Relaxed point defects in SrTeO4 (Pbcn)

Each is one defect in a periodic cell, named by the atoms that it adds and removes. Nearby atoms may have rearranged, and its site needn't be the most stable one. Unless it was free, the lattice is the bulk crystal's, which may come from another functional.

One interstitial O atom (O65Sr16Te16, charge -2), loosely relaxed in r2SCAN:
97
Lattice="11.2008 0 0 5.6004 0 -10.0589 0 13.1505 0" pbc="T T T"
O 6.712 7.055 -9.778
O 7.396 0.542 -9.699
O 12.97 0.514 -9.685
O 12.292 7.11 -9.69
O 12.529 4.383 -9.375
O 12.828 10.941 -9.359
O 7.268 10.951 -9.44
Sr 5.695 2.296 -8.898
Te 5.756 5.501 -8.879
Sr 14.104 8.676 -8.886
Sr 11.265 2.192 -8.833
Te 11.291 5.629 -8.789
Te 8.449 12.226 -8.814
Te 14.04 12.212 -8.785
O 7.368 4.483 -8.719
Sr 8.381 8.711 -8.747
O 9.667 10.954 -8.249
O 15.232 10.953 -8.164
O 10.198 4.321 -8.1
O 4.56 4.403 -7.964
O 9.485 0.55 -7.908
O 15.083 0.566 -7.911
O 10.191 7.095 -7.931
O 4.59 7.175 -7.894
O 12.319 6.062 -7.176
O 7.412 12.54 -7.186
O 12.992 12.602 -7.164
O 6.677 6.165 -7.126
O 12.413 8.797 -6.951
O 7.185 2.119 -6.863
O 12.836 2.2 -6.895
O 6.81 8.848 -6.808
Sr 8.337 4.424 -6.431
Te 8.424 0.893 -6.283
Te 14.036 0.934 -6.289
Te 5.585 7.52 -6.304
Te 11.226 7.523 -6.328
Sr 5.613 10.962 -6.261
Sr 11.248 10.959 -6.311
Sr 14.043 4.422 -6.244
O 10.005 8.803 -5.765
O 4.013 2.199 -5.651
O 9.605 2.171 -5.671
O 4.414 8.812 -5.638
O 10.16 6.082 -5.424
O 3.882 12.611 -5.384
O 9.471 12.571 -5.403
O 4.488 6.082 -5.332
O 7.37 0.523 -4.657
O 12.982 0.578 -4.661
O 12.244 7.203 -4.692
O 6.595 7.162 -4.62
O 6.734 4.399 -4.451
O 12.372 4.448 -4.369
O 7.205 10.951 -4.358
O 12.833 10.987 -4.349
Sr 5.642 2.249 -3.765
Te 5.573 5.668 -3.768
Te 11.175 5.739 -3.78
Sr 8.363 8.748 -3.849
Te 8.422 12.213 -3.78
Te 2.84 12.264 -3.768
Sr 11.188 2.268 -3.737
Sr 2.823 8.751 -3.734
O 9.955 4.459 -3.237
O 9.629 10.936 -3.22
O 4.38 4.399 -3.125
O 4.03 10.99 -3.147
O 9.466 0.518 -2.881
O 3.891 0.596 -2.878
O 10.128 7.227 -2.908
O 4.538 7.13 -2.816
O 6.662 5.995 -2.151
O 12.215 6.139 -2.199
O 1.808 12.626 -2.152
O 7.374 12.549 -2.145
O 1.611 2.185 -1.834
O 7.213 2.161 -1.829
O 6.813 8.742 -1.836
O 1.215 8.804 -1.833
Te 2.846 0.944 -1.254
Te 8.404 0.874 -1.255
Sr 11.267 11.031 -1.326
Te 5.627 7.445 -1.235
Te 11.134 7.588 -1.23
Sr 5.619 10.908 -1.197
Sr 2.588 4.445 -1.087
Sr 8.71 4.438 -1.098
O 9.635 2.104 -0.675
O 10.057 9.022 -0.725
O 4.002 2.236 -0.627
O 4.436 8.72 -0.599
O 9.455 12.542 -0.364
O 3.908 12.627 -0.369
O 11.182 4.345 -0.342
O 4.604 5.949 -0.329
O 9.91 6.484 -0.236

One interstitial O atom (O65Sr16Te16, charge -1, atomic moments summing to 0.9 μB), loosely relaxed in r2SCAN:
97
Lattice="11.2008 0 0 5.6004 0 -10.0589 0 13.1505 0" pbc="T T T"
O 6.732 7.051 -9.761
O 12.965 0.539 -9.684
O 7.393 0.566 -9.698
O 12.293 7.112 -9.691
O 12.488 4.381 -9.37
O 7.247 10.971 -9.415
O 12.822 10.955 -9.367
Te 5.7 5.589 -8.861
Sr 5.652 2.244 -8.828
Sr 11.24 2.192 -8.805
O 7.265 4.424 -8.775
Te 11.266 5.642 -8.788
Sr 14.071 8.726 -8.824
Sr 8.402 8.752 -8.762
Te 8.436 12.245 -8.802
Te 14.026 12.231 -8.784
O 9.647 10.97 -8.228
O 15.221 10.967 -8.17
O 10.129 4.352 -8.132
O 15.68 4.417 -8.108
O 9.47 0.565 -7.892
O 15.069 0.571 -7.904
O 10.181 7.111 -7.929
O 4.612 7.16 -7.928
O 6.671 6.122 -7.15
O 12.295 6.055 -7.172
O 7.392 12.569 -7.176
O 12.977 12.611 -7.166
O 12.824 2.205 -6.876
O 12.4 8.794 -6.929
O 7.178 2.142 -6.837
O 6.813 8.825 -6.833
Sr 8.354 4.397 -6.38
Te 8.414 0.904 -6.265
Te 14.025 0.934 -6.28
Sr 14.032 4.412 -6.264
Te 5.6 7.513 -6.305
Te 11.21 7.519 -6.316
Sr 5.613 10.967 -6.263
Sr 11.234 10.972 -6.297
O 9.992 8.796 -5.752
O 4.017 2.204 -5.671
O 9.599 2.187 -5.664
O 4.397 8.788 -5.685
O 4.525 6.058 -5.369
O 10.148 6.067 -5.406
O 3.874 12.611 -5.387
O 9.465 12.583 -5.386
O 12.981 0.575 -4.653
O 12.238 7.197 -4.687
O 7.366 0.532 -4.643
O 6.618 7.156 -4.642
O 6.768 4.398 -4.421
O 12.384 4.444 -4.373
O 7.207 10.956 -4.35
O 12.828 10.98 -4.356
Sr 5.632 2.229 -3.768
Te 5.59 5.668 -3.776
Te 11.189 5.729 -3.779
Sr 8.379 8.76 -3.827
Te 8.416 12.223 -3.763
Te 2.835 12.252 -3.765
Sr 11.203 2.248 -3.746
Sr 2.822 8.762 -3.749
O 4.386 4.404 -3.154
O 9.997 4.454 -3.171
O 9.619 10.945 -3.187
O 4.029 10.973 -3.164
O 9.466 0.536 -2.867
O 3.897 0.568 -2.876
O 10.146 7.213 -2.886
O 4.557 7.133 -2.841
O 6.664 5.998 -2.153
O 12.258 6.139 -2.207
O 1.805 12.609 -2.142
O 7.369 12.577 -2.136
O 1.643 2.187 -1.875
O 7.223 2.191 -1.839
O 6.823 8.748 -1.842
O 1.233 8.813 -1.824
Te 2.848 0.937 -1.258
Sr 11.246 11.017 -1.286
Te 8.407 0.9 -1.248
Sr 2.704 4.429 -1.182
Sr 8.551 4.411 -1.16
Te 5.631 7.463 -1.242
Te 11.185 7.565 -1.247
Sr 5.618 10.931 -1.217
O 9.621 2.15 -0.655
O 10.066 8.923 -0.663
O 4.023 2.224 -0.648
O 4.438 8.734 -0.616
O 3.898 12.625 -0.356
O 9.455 12.574 -0.354
O 0.277 4.318 -0.314
O 4.602 5.975 -0.342
O 10.023 6.303 -0.278

One interstitial Te atom (O64Sr16Te17, charge +6), loosely relaxed in r2SCAN:
97
Lattice="11.2008 0 0 5.6004 0 -10.0589 0 13.1505 0" pbc="T T T"
O 12.925 0.269 -9.71
O 6.745 6.956 -9.71
O 12.169 7.132 -9.733
O 7.37 1.145 -9.591
O 7.081 4.022 -9.428
O 12.267 4.357 -9.435
O 12.775 10.756 -9.357
O 7.108 11.243 -9.368
Sr 11.663 2.102 -8.964
Te 11.185 5.71 -8.863
Te 8.401 2.831 -8.805
Sr 13.999 8.626 -8.805
Sr 8.401 8.745 -8.802
Te 14 12.009 -8.803
Te 8.399 12.38 -8.804
Te 5.612 5.716 -8.744
Sr 5.14 2.102 -8.644
O 15.226 10.756 -8.251
O 9.724 4.023 -8.182
O 15.737 4.358 -8.173
O 9.691 11.245 -8.235
O 9.433 1.151 -8.013
O 15.074 0.27 -7.898
O 10.053 6.951 -7.896
O 4.629 7.134 -7.872
O 7.416 2.493 -7.168
O 12.197 5.923 -7.221
O 6.734 5.95 -7.207
O 12.968 12.462 -7.15
O 7.461 12.903 -7.208
O 12.915 2.102 -6.911
O 12.401 8.717 -6.936
O 6.881 8.713 -6.849
Sr 5.604 10.939 -6.387
Te 14.048 0.764 -6.302
Te 11.213 7.476 -6.3
Te 8.535 1.063 -6.18
Te 5.668 7.475 -6.224
Sr 11.224 10.902 -6.185
Sr 14.059 4.31 -6.123
O 4.167 2.016 -5.89
Sr 8.398 4.666 -5.815
O 9.948 8.736 -5.84
O 4.518 8.742 -5.558
O 9.516 2.444 -5.544
O 9.582 12.785 -5.454
O 4.651 5.959 -5.441
O 10.208 6.06 -5.4
O 3.851 12.485 -5.295
O 7.37 0.67 -4.75
O 6.759 6.955 -4.663
O 12.261 7.16 -4.673
O 12.999 0.564 -4.642
O 7.313 11.039 -4.617
O 12.462 4.433 -4.241
O 12.708 10.966 -4.189
O 6.861 4.25 -4.096
Sr 8.38 8.778 -3.862
Sr 5.6 2.098 -3.774
Sr 11.201 2.218 -3.774
Te 5.599 5.57 -3.774
Te 11.201 5.708 -3.775
Te 8.453 12.233 -3.832
Sr 2.82 8.777 -3.686
Te 2.748 12.231 -3.716
O 4.336 4.249 -3.455
O 9.694 10.968 -3.36
O 9.941 4.433 -3.304
O 9.402 0.566 -2.905
O 4.439 6.953 -2.883
O 10.141 7.16 -2.875
O 3.888 11.037 -2.932
O 3.831 0.669 -2.798
O 7.35 12.486 -2.253
O 6.546 5.957 -2.107
O 12.192 6.064 -2.148
O 1.621 12.783 -2.094
O 1.685 2.439 -2.003
O 6.681 8.738 -1.988
O 7.033 2.017 -1.658
Sr 2.799 4.663 -1.733
O 1.25 8.741 -1.709
Te 2.668 1.061 -1.367
Sr 8.341 4.31 -1.424
Sr 11.177 10.904 -1.362
Te 5.53 7.472 -1.322
Te 8.352 0.765 -1.246
Te 11.187 7.481 -1.248
Sr 5.597 10.937 -1.163
O 4.318 8.711 -0.697
O 9.484 2.102 -0.633
O 9.997 8.72 -0.614
O 3.788 2.49 -0.382
O 9.431 12.463 -0.397
O 4.464 5.946 -0.342
O 10.201 5.928 -0.327
O 3.741 12.901 -0.339

One interstitial Te atom (O64Sr16Te17, charge +4), loosely relaxed in r2SCAN:
97
Lattice="11.2008 0 0 5.6004 0 -10.0589 0 13.1505 0" pbc="T T T"
O 12.179 7.116 -9.751
O 12.939 0.284 -9.707
O 7.372 0.841 -9.654
O 6.707 7.039 -9.709
O 6.986 4.262 -9.452
O 12.284 4.352 -9.428
O 12.809 10.752 -9.396
O 7.197 11.145 -9.409
Sr 11.575 2.065 -8.995
Te 11.172 5.694 -8.851
Te 8.417 3.047 -8.805
Te 5.652 5.677 -8.777
Sr 14.014 8.613 -8.801
Sr 8.408 8.817 -8.819
Te 14.012 12.014 -8.811
Te 8.426 12.368 -8.814
Sr 5.243 2.052 -8.652
O 9.664 11.134 -8.259
O 9.843 4.296 -8.183
O 15.748 4.333 -8.194
O 15.232 10.764 -8.232
O 9.462 0.813 -7.956
O 15.067 0.296 -7.915
O 4.645 7.101 -7.882
O 10.121 7.069 -7.925
O 6.759 5.931 -7.211
O 12.221 5.956 -7.226
O 12.969 12.456 -7.177
O 7.401 12.77 -7.196
O 12.888 2.096 -6.955
O 7.337 2.375 -7.005
O 12.442 8.74 -6.906
O 6.912 8.695 -6.84
Sr 5.635 10.924 -6.364
Te 14.03 0.776 -6.324
Te 5.7 7.438 -6.251
Te 11.231 7.495 -6.313
Te 8.483 0.977 -6.237
Sr 14.06 4.309 -6.196
Sr 11.207 10.924 -6.227
O 4.126 2.04 -5.887
Sr 8.446 4.554 -5.753
O 9.996 8.752 -5.774
O 9.579 2.318 -5.643
O 4.537 8.699 -5.586
O 4.671 5.927 -5.46
O 10.214 6.059 -5.424
O 9.531 12.698 -5.419
O 3.857 12.507 -5.34
O 12.981 0.545 -4.68
O 7.386 0.616 -4.709
O 6.769 6.935 -4.665
O 12.273 7.139 -4.678
O 7.28 10.992 -4.532
O 12.754 10.953 -4.266
O 12.467 4.416 -4.248
O 6.866 4.23 -4.079
Sr 5.605 2.071 -3.796
Sr 11.204 2.175 -3.794
Te 5.605 5.557 -3.786
Te 11.203 5.701 -3.789
Sr 8.384 8.773 -3.843
Te 8.44 12.219 -3.813
Sr 2.832 8.776 -3.728
Te 2.774 12.224 -3.744
O 4.343 4.231 -3.487
O 9.933 4.417 -3.34
O 9.665 10.955 -3.283
O 3.947 11.007 -3.032
O 3.815 0.645 -2.858
O 9.417 0.558 -2.884
O 4.444 6.936 -2.906
O 10.134 7.134 -2.883
O 12.189 6.044 -2.152
O 7.353 12.496 -2.219
O 6.544 5.935 -2.115
O 1.69 12.697 -2.13
O 6.672 8.71 -1.996
O 1.615 2.324 -1.931
Sr 2.771 4.563 -1.807
O 1.218 8.738 -1.792
O 7.059 2.033 -1.668
Sr 8.347 4.311 -1.38
Te 2.719 0.995 -1.329
Te 5.518 7.447 -1.321
Te 11.184 7.48 -1.253
Sr 11.21 10.915 -1.327
Te 8.369 0.776 -1.242
Sr 5.576 10.927 -1.176
O 4.302 8.7 -0.733
O 9.498 2.107 -0.609
O 9.986 8.725 -0.638
O 3.84 2.424 -0.543
O 4.466 5.943 -0.362
O 9.451 12.472 -0.386
O 3.838 12.818 -0.372
O 10.2 5.934 -0.34

One interstitial Te atom (O64Sr16Te17, charge +5, atomic moments summing to 0.9 μB), loosely relaxed in r2SCAN:
97
Lattice="11.2008 0 0 5.6004 0 -10.0589 0 13.1505 0" pbc="T T T"
O 12.929 0.287 -9.7
O 6.73 7.015 -9.697
O 12.161 7.121 -9.737
O 7.35 0.94 -9.636
O 7.038 4.192 -9.425
O 12.249 4.347 -9.422
O 12.777 10.762 -9.37
O 7.153 11.205 -9.374
Sr 11.596 2.072 -8.957
Te 11.161 5.706 -8.852
Te 8.4 2.997 -8.804
Te 5.641 5.709 -8.754
Sr 14 8.626 -8.804
Sr 8.402 8.821 -8.802
Te 13.997 12.016 -8.804
Te 8.403 12.406 -8.802
Sr 5.203 2.072 -8.648
O 9.762 4.19 -8.181
O 15.755 4.349 -8.184
O 15.218 10.763 -8.237
O 9.654 11.205 -8.232
O 9.453 0.942 -7.97
O 15.065 0.289 -7.908
O 10.07 7.011 -7.91
O 4.639 7.124 -7.871
O 6.754 5.943 -7.202
O 12.192 5.937 -7.219
O 12.966 12.473 -7.158
O 7.413 12.863 -7.19
O 7.402 2.482 -7.106
O 12.907 2.112 -6.929
O 12.41 8.73 -6.932
O 6.902 8.708 -6.833
Sr 5.623 10.941 -6.381
Te 14.04 0.779 -6.308
Te 11.213 7.492 -6.308
Te 8.526 1.019 -6.212
Sr 14.059 4.32 -6.161
Te 5.686 7.462 -6.232
Sr 11.211 10.922 -6.217
O 4.155 2.033 -5.892
Sr 8.421 4.62 -5.759
O 9.966 8.753 -5.805
O 9.562 2.389 -5.606
O 4.529 8.726 -5.568
O 4.663 5.948 -5.448
O 10.209 6.07 -5.406
O 9.557 12.743 -5.431
O 3.851 12.505 -5.315
O 12.991 0.568 -4.658
O 7.388 0.682 -4.731
O 6.765 6.948 -4.655
O 12.262 7.164 -4.675
O 7.288 11.038 -4.568
O 12.464 4.442 -4.236
O 12.732 10.968 -4.238
O 6.857 4.24 -4.078
Sr 5.6 2.082 -3.773
Sr 11.2 2.206 -3.773
Te 5.599 5.569 -3.775
Te 11.201 5.725 -3.774
Sr 8.374 8.791 -3.844
Te 8.446 12.243 -3.82
Sr 2.826 8.789 -3.703
Te 2.753 12.241 -3.728
O 4.341 4.241 -3.472
O 9.94 4.442 -3.31
O 9.669 10.971 -3.309
O 3.913 11.035 -2.983
O 9.407 0.571 -2.888
O 4.434 6.946 -2.894
O 10.139 7.164 -2.873
O 3.812 0.679 -2.817
O 7.346 12.506 -2.234
O 6.537 5.945 -2.101
O 12.194 6.075 -2.143
O 1.645 12.74 -2.115
O 6.672 8.724 -1.981
O 1.637 2.387 -1.94
Sr 2.778 4.618 -1.79
O 7.044 2.035 -1.656
O 1.232 8.757 -1.745
Sr 8.342 4.32 -1.387
Te 2.675 1.018 -1.335
Te 5.516 7.459 -1.318
Sr 11.189 10.924 -1.329
Te 8.358 0.779 -1.239
Te 11.187 7.496 -1.24
Sr 5.576 10.939 -1.168
O 4.298 8.704 -0.715
O 9.491 2.111 -0.615
O 9.99 8.733 -0.617
O 3.799 2.481 -0.442
O 9.429 12.471 -0.389
O 3.791 12.863 -0.357
O 4.45 5.939 -0.347
O 10.21 5.939 -0.329

One interstitial Te atom (O64Sr16Te17, charge +3, atomic moments summing to 0.8 μB), loosely relaxed in r2SCAN:
97
Lattice="11.2008 0 0 5.6004 0 -10.0589 0 13.1505 0" pbc="T T T"
O 12.163 7.148 -9.757
O 6.569 7.255 -9.763
O 12.977 0.344 -9.688
O 7.463 0.835 -9.625
O 7.243 3.896 -9.45
O 12.285 4.386 -9.45
O 12.8 10.813 -9.38
O 7.19 11.12 -9.429
Sr 11.619 2.103 -8.945
Sr 14.004 8.64 -8.859
Te 8.606 2.894 -8.773
Te 5.515 5.733 -8.804
Te 11.17 5.722 -8.846
Sr 8.379 8.758 -8.816
Te 14.032 12.054 -8.803
Te 8.469 12.276 -8.805
Sr 5.312 2.122 -8.657
O 9.651 10.97 -8.288
O 9.893 4.389 -8.182
O 15.575 4.354 -8.224
O 15.231 10.789 -8.22
O 15.093 0.348 -7.916
O 9.577 0.548 -7.89
O 10.149 7.124 -7.917
O 4.575 7.135 -7.836
O 6.71 5.983 -7.172
O 12.242 5.975 -7.232
O 12.997 12.5 -7.168
O 7.427 12.671 -7.188
O 7.355 2.254 -7.039
O 12.91 2.128 -6.915
O 12.477 8.736 -6.884
O 6.91 8.716 -6.804
Te 14.067 0.808 -6.309
Te 8.508 0.896 -6.254
Te 11.252 7.494 -6.301
Sr 5.638 10.908 -6.347
Sr 11.229 10.918 -6.288
Sr 14.036 4.344 -6.17
Te 5.697 7.44 -6.235
O 4.149 2.073 -5.85
Sr 8.43 4.53 -5.811
O 9.615 2.256 -5.704
O 10.04 8.756 -5.724
O 4.539 8.708 -5.565
O 4.64 5.935 -5.427
O 10.226 6.031 -5.449
O 3.887 12.522 -5.35
O 9.531 12.634 -5.381
O 7.404 0.612 -4.71
O 13.022 0.563 -4.668
O 12.28 7.102 -4.665
O 6.74 6.956 -4.626
O 7.231 11.005 -4.468
O 12.768 10.974 -4.315
O 12.45 4.407 -4.206
O 6.845 4.246 -4.118
Sr 5.625 2.083 -3.768
Sr 11.21 2.166 -3.804
Te 5.586 5.565 -3.769
Te 11.168 5.691 -3.778
Sr 2.809 8.772 -3.761
Sr 8.367 8.785 -3.833
Te 2.799 12.22 -3.758
Te 8.425 12.22 -3.786
O 4.346 4.234 -3.409
O 9.902 4.391 -3.36
O 9.627 10.948 -3.24
O 3.96 10.977 -3.071
O 9.43 0.557 -2.879
O 4.423 6.952 -2.901
O 10.073 7.129 -2.949
O 3.87 0.593 -2.849
O 7.352 12.538 -2.188
O 6.525 5.94 -2.104
O 12.072 6.016 -2.09
O 1.724 12.666 -2.135
O 1.668 2.262 -1.977
O 6.656 8.715 -1.987
O 1.105 8.762 -1.952
Sr 2.714 4.549 -1.757
O 7.097 2.071 -1.669
Sr 8.35 4.36 -1.36
Sr 11.214 10.947 -1.352
Te 2.765 0.95 -1.325
Te 5.491 7.455 -1.32
Te 11.071 7.556 -1.295
Te 8.399 0.813 -1.235
Sr 5.583 10.913 -1.202
O 9.879 8.862 -0.78
O 4.275 8.718 -0.747
O 9.546 2.135 -0.623
O 3.913 2.36 -0.586
O 4.445 5.978 -0.352
O 9.964 6.162 -0.356
O 9.464 12.497 -0.38
O 3.857 12.733 -0.378

O in place of one Sr atom (O65Sr15Te16, charge +2, atomic moments summing to 1.7 μB), loosely relaxed in r2SCAN:
96
Lattice="11.2008 0 0 5.6004 0 -10.0589 0 13.1505 0" pbc="T T T"
O 7.395 0.578 -9.701
O 12.957 0.577 -9.739
O 6.767 7.028 -9.727
O 12.24 7.106 -9.701
O 12.414 4.376 -9.402
O 7.216 10.953 -9.404
O 12.796 11.011 -9.395
O 6.618 4.212 -9.299
Sr 13.945 8.813 -8.857
Te 8.403 12.262 -8.866
Sr 11.199 2.179 -8.8
O 5.599 3.28 -8.8
Te 11.2 5.639 -8.803
Te 5.6 5.836 -8.803
Sr 8.454 8.811 -8.762
Te 13.999 12.266 -8.748
O 15.782 4.214 -8.304
O 9.98 4.38 -8.207
O 9.602 11.003 -8.219
O 15.179 10.951 -8.209
O 9.452 0.565 -7.872
O 15.013 0.575 -7.908
O 4.438 7.034 -7.884
O 10.167 7.114 -7.91
O 6.619 6 -7.206
O 12.25 5.986 -7.173
O 7.347 12.594 -7.2
O 12.901 12.628 -7.176
O 6.709 8.726 -6.978
O 12.758 2.215 -6.854
O 12.444 8.736 -6.878
O 7.303 2.242 -6.662
Te 8.423 0.755 -6.263
Te 13.983 0.94 -6.292
Te 11.227 7.476 -6.297
Sr 11.253 10.935 -6.325
Sr 5.557 11.002 -6.316
Sr 13.955 4.341 -6.179
Sr 8.439 4.486 -6.237
Te 5.551 7.509 -6.242
O 10.012 8.744 -5.717
O 4.35 8.779 -5.704
O 3.95 2.22 -5.645
O 9.452 2.185 -5.639
O 4.554 6.012 -5.416
O 10.167 6.023 -5.386
O 9.488 12.517 -5.375
O 3.837 12.621 -5.402
O 7.358 0.425 -4.668
O 12.938 0.571 -4.666
O 6.637 7.128 -4.686
O 12.263 7.1 -4.654
O 6.815 4.399 -4.356
O 7.213 10.853 -4.422
O 12.793 10.981 -4.36
O 12.41 4.347 -4.302
Sr 5.609 2.149 -3.867
Te 5.587 5.645 -3.77
Te 11.208 5.645 -3.78
Sr 8.399 8.7 -3.78
Sr 2.799 8.811 -3.78
Te 8.396 12.106 -3.776
Te 2.798 12.263 -3.776
Sr 11.189 2.149 -3.674
O 4.378 4.352 -3.251
O 9.972 4.403 -3.2
O 4 10.978 -3.191
O 9.57 10.85 -3.124
O 9.441 0.421 -2.889
O 3.863 0.567 -2.887
O 4.54 7.104 -2.896
O 10.164 7.131 -2.863
O 6.631 6.016 -2.166
O 7.308 12.528 -2.177
O 1.761 12.625 -2.15
O 12.243 6.005 -2.135
O 1.656 2.222 -1.903
O 7.361 2.191 -1.918
O 6.799 8.738 -1.832
O 1.258 8.773 -1.846
Sr 2.848 4.341 -1.36
Te 8.383 0.759 -1.291
Te 2.822 0.939 -1.259
Sr 8.363 4.487 -1.304
Te 5.578 7.475 -1.255
Te 11.253 7.506 -1.309
Sr 5.551 10.933 -1.237
Sr 11.244 10.999 -1.244
O 9.514 2.242 -0.907
O 4.051 2.212 -0.7
O 4.368 8.739 -0.671
O 10.101 8.727 -0.569
O 4.551 5.989 -0.376
O 3.902 12.622 -0.379
O 9.456 12.594 -0.355
O 10.182 6.001 -0.341

O in place of one Sr atom (O65Sr15Te16, charge -2), loosely relaxed in r2SCAN:
96
Lattice="11.2008 0 0 5.6004 0 -10.0589 0 13.1505 0" pbc="T T T"
O 7.326 0.468 -9.763
O 12.969 0.6 -9.716
O 12.255 7.068 -9.7
O 6.576 7.319 -9.695
O 6.811 4.633 -9.57
O 12.369 4.322 -9.411
O 7.221 10.885 -9.437
O 12.779 11.001 -9.395
Te 5.555 5.716 -8.858
Sr 13.987 8.788 -8.912
Te 8.369 12.216 -8.857
Sr 11.153 2.151 -8.808
Te 11.191 5.608 -8.809
Sr 8.408 8.752 -8.755
Te 13.997 12.275 -8.795
O 15.386 4.602 -8.384
O 9.611 10.974 -8.251
O 10.004 4.351 -8.181
O 15.166 10.955 -8.211
O 9.379 0.561 -7.92
O 15.013 0.55 -7.885
O 10.151 7.09 -7.934
O 4.546 7.253 -7.913
O 7.046 2.919 -7.645
O 12.246 5.986 -7.196
O 6.603 6.059 -7.208
O 7.357 12.48 -7.205
O 12.892 12.606 -7.196
O 12.391 8.743 -6.97
O 12.747 2.193 -6.906
O 6.819 8.788 -6.826
O 6.904 2.031 -6.486
Te 8.387 0.79 -6.253
Te 13.956 0.928 -6.302
Sr 14.03 4.347 -6.344
Sr 8.355 4.373 -6.301
Te 5.588 7.507 -6.296
Te 11.21 7.472 -6.327
Sr 11.224 10.935 -6.344
Sr 5.558 10.977 -6.289
O 9.997 8.755 -5.762
O 9.549 2.119 -5.683
O 3.864 2.203 -5.577
O 4.423 8.784 -5.634
O 4.53 6.032 -5.402
O 10.166 6.034 -5.4
O 9.419 12.482 -5.404
O 3.827 12.601 -5.406
O 12.9 0.525 -4.683
O 6.642 7.101 -4.674
O 12.273 7.155 -4.716
O 7.313 0.394 -4.637
O 6.774 4.365 -4.404
O 12.402 4.408 -4.354
O 12.823 10.936 -4.428
O 7.165 10.85 -4.345
Sr 5.613 2.16 -3.867
Te 5.593 5.636 -3.791
Te 11.22 5.704 -3.769
Sr 8.388 8.696 -3.812
Sr 2.812 8.764 -3.76
Te 2.79 12.231 -3.797
Te 8.37 12.119 -3.746
Sr 11.116 2.204 -3.648
O 4.386 4.372 -3.198
O 9.586 10.849 -3.185
O 3.99 10.95 -3.19
O 10.005 4.459 -3.14
O 9.432 0.421 -2.937
O 3.856 0.521 -2.889
O 4.561 7.113 -2.879
O 10.196 7.21 -2.939
O 6.654 5.974 -2.161
O 12.283 6.12 -2.177
O 1.75 12.564 -2.185
O 7.347 12.517 -2.13
O 1.675 2.166 -1.99
O 7.162 2.132 -1.909
O 1.19 8.865 -1.911
O 6.817 8.72 -1.826
Te 2.793 0.898 -1.27
Te 8.408 0.899 -1.303
Sr 2.749 4.333 -1.292
Te 5.609 7.435 -1.258
Te 11.201 7.597 -1.286
Sr 5.578 10.928 -1.251
Sr 11.188 11.041 -1.245
Sr 8.525 4.337 -1.081
O 9.678 2.165 -0.957
O 9.973 8.879 -0.756
O 3.991 2.166 -0.662
O 4.412 8.712 -0.648
O 4.554 5.966 -0.377
O 10.122 6.182 -0.435
O 3.877 12.578 -0.385
O 9.415 12.576 -0.376

O in place of one Sr atom (O65Sr15Te16, charge -4), loosely relaxed in r2SCAN:
96
Lattice="11.2008 0 0 5.6004 0 -10.0589 0 13.1505 0" pbc="T T T"
O 6.571 7.32 -9.76
O 7.509 10.795 -9.812
O 7.435 0.434 -9.727
O 13.001 0.564 -9.685
O 12.223 7.07 -9.648
O 6.847 4.633 -9.523
O 12.339 4.303 -9.437
O 12.873 10.97 -9.447
Te 5.571 5.745 -8.871
Sr 13.977 8.79 -8.921
Te 8.553 12.072 -8.92
Sr 11.128 2.056 -8.807
Te 11.168 5.572 -8.796
Sr 8.407 8.73 -8.782
Te 14.056 12.25 -8.805
O 9.83 10.75 -8.51
O 15.365 4.665 -8.444
O 9.961 4.315 -8.198
O 15.239 10.932 -8.234
O 9.663 0.232 -8.028
O 10.127 7.057 -7.919
O 4.556 7.285 -7.937
O 15.051 0.518 -7.848
O 7.459 11.985 -7.406
O 6.654 6.181 -7.262
O 12.234 5.944 -7.191
O 12.925 12.537 -7.219
O 12.373 8.73 -6.975
O 12.773 2.157 -6.944
O 6.803 8.868 -6.876
O 6.106 3.414 -6.786
Te 8.237 0.946 -6.357
Sr 11.105 11.016 -6.388
Te 13.935 0.868 -6.296
Sr 14.211 4.27 -6.346
Sr 8.217 4.365 -6.305
Te 11.198 7.456 -6.33
Te 5.608 7.577 -6.319
Sr 5.622 11.042 -6.247
O 9.534 2.183 -5.758
O 6.728 2.457 -5.85
O 9.991 8.727 -5.73
O 4.411 8.824 -5.666
O 3.773 2.121 -5.46
O 10.17 5.984 -5.415
O 4.6 6.083 -5.418
O 3.78 12.537 -5.405
O 9.388 12.558 -5.39
O 12.827 0.442 -4.728
O 12.27 7.127 -4.729
O 6.668 7.214 -4.683
O 7.239 0.401 -4.602
O 12.449 4.38 -4.404
O 12.786 10.89 -4.438
O 7.167 10.856 -4.272
O 6.949 4.521 -4.165
Sr 11.139 2.147 -3.804
Sr 5.592 2.216 -3.775
Te 11.24 5.646 -3.81
Te 5.642 5.729 -3.772
Sr 2.801 8.762 -3.802
Te 2.746 12.19 -3.795
Te 8.37 12.201 -3.794
Sr 8.429 8.779 -3.707
O 4.4 4.467 -3.236
O 3.958 10.921 -3.184
O 9.595 10.939 -3.177
O 10.076 4.384 -3.134
O 10.174 7.131 -2.977
O 3.791 0.516 -2.945
O 9.427 0.517 -2.917
O 4.593 7.18 -2.884
O 12.291 6.086 -2.214
O 1.696 12.565 -2.213
O 6.659 6.057 -2.098
O 7.383 12.542 -2.104
O 1.649 2.143 -1.987
O 1.137 8.828 -2.011
O 7.152 2.152 -1.835
O 6.838 8.746 -1.737
Te 2.791 0.869 -1.274
Te 8.417 0.91 -1.28
Sr 2.744 4.314 -1.327
Te 11.182 7.56 -1.348
Te 5.608 7.458 -1.217
Sr 5.592 10.931 -1.232
Sr 11.209 11.02 -1.246
Sr 8.488 4.332 -1.145
O 9.632 2.195 -0.822
O 9.933 8.833 -0.83
O 3.982 2.186 -0.715
O 4.377 8.707 -0.669
O 10.142 6.148 -0.474
O 3.944 12.584 -0.534
O 4.536 5.967 -0.37
O 9.476 12.598 -0.366
